Relaxed structures: Fm-3m GeTe(100) on F-43m AlAs(110)

4 cells of GeTe(100) on 3 of AlAs(110), with [001] along [001]; the film is strained by +1.1% and −4.7% in the plane and +0.1% along its normal. The learned potential PET-MAD placed the film on the substrate, for up to three pairs of terminations. DFT then relaxed up to 6 Å on each side of the interface, with the rest of the substrate held and the rest of the film rigid, and the same atoms of each slab alone.

The strained slab of Fm-3m GeTe(100) alone (32 Ge and 32 Te atoms), relaxed in r2SCAN+rVV10:
64
Lattice="0 5.6672 0 -12.0219 0 0 0 0 34.56" pbc="T T F"
Te -9.677 0.817 6.843
Te -3.666 0.813 6.842
Te -6.671 3.649 6.842
Te -0.66 3.648 6.842
Ge -6.938 0.812 7.06
Ge -0.927 0.817 7.061
Ge -9.943 3.65 7.06
Ge -3.932 3.645 7.06
Ge -9.891 0.815 9.702
Ge -3.88 0.809 9.702
Ge -6.885 3.644 9.702
Ge -0.874 3.648 9.702
Te -6.691 0.811 9.822
Te -0.68 0.814 9.822
Te -9.697 3.648 9.821
Te -3.686 3.643 9.822
Te -9.773 0.81 12.82
Ge -6.768 0.81 12.82
Te -3.762 0.81 12.82
Ge -0.757 0.81 12.82
Ge -9.773 3.644 12.82
Te -6.768 3.644 12.82
Ge -3.762 3.644 12.82
Te -0.757 3.644 12.82
Ge -9.773 0.81 15.795
Te -6.768 0.81 15.795
Ge -3.762 0.81 15.795
Te -0.757 0.81 15.795
Te -9.773 3.644 15.795
Ge -6.768 3.644 15.795
Te -3.762 3.644 15.795
Ge -0.757 3.644 15.795
Te -9.773 0.81 18.771
Ge -6.768 0.81 18.771
Te -3.762 0.81 18.771
Ge -0.757 0.81 18.771
Ge -9.773 3.644 18.771
Te -6.768 3.644 18.771
Ge -3.762 3.644 18.771
Te -0.757 3.644 18.771
Ge -9.773 0.81 21.747
Te -6.768 0.81 21.747
Ge -3.762 0.81 21.747
Te -0.757 0.81 21.747
Te -9.773 3.644 21.747
Ge -6.768 3.644 21.747
Te -3.762 3.644 21.747
Ge -0.757 3.644 21.747
Te -9.676 0.818 24.732
Te -3.665 0.818 24.732
Te -6.671 3.652 24.732
Te -0.66 3.652 24.732
Ge -6.856 0.809 24.847
Ge -0.845 0.809 24.847
Ge -9.861 3.643 24.847
Ge -3.85 3.643 24.847
Ge -9.928 0.799 27.506
Ge -3.917 0.799 27.506
Ge -6.922 3.633 27.506
Ge -0.911 3.633 27.506
Te -6.631 0.814 27.733
Te -0.62 0.814 27.733
Te -9.637 3.648 27.733
Te -3.626 3.648 27.733
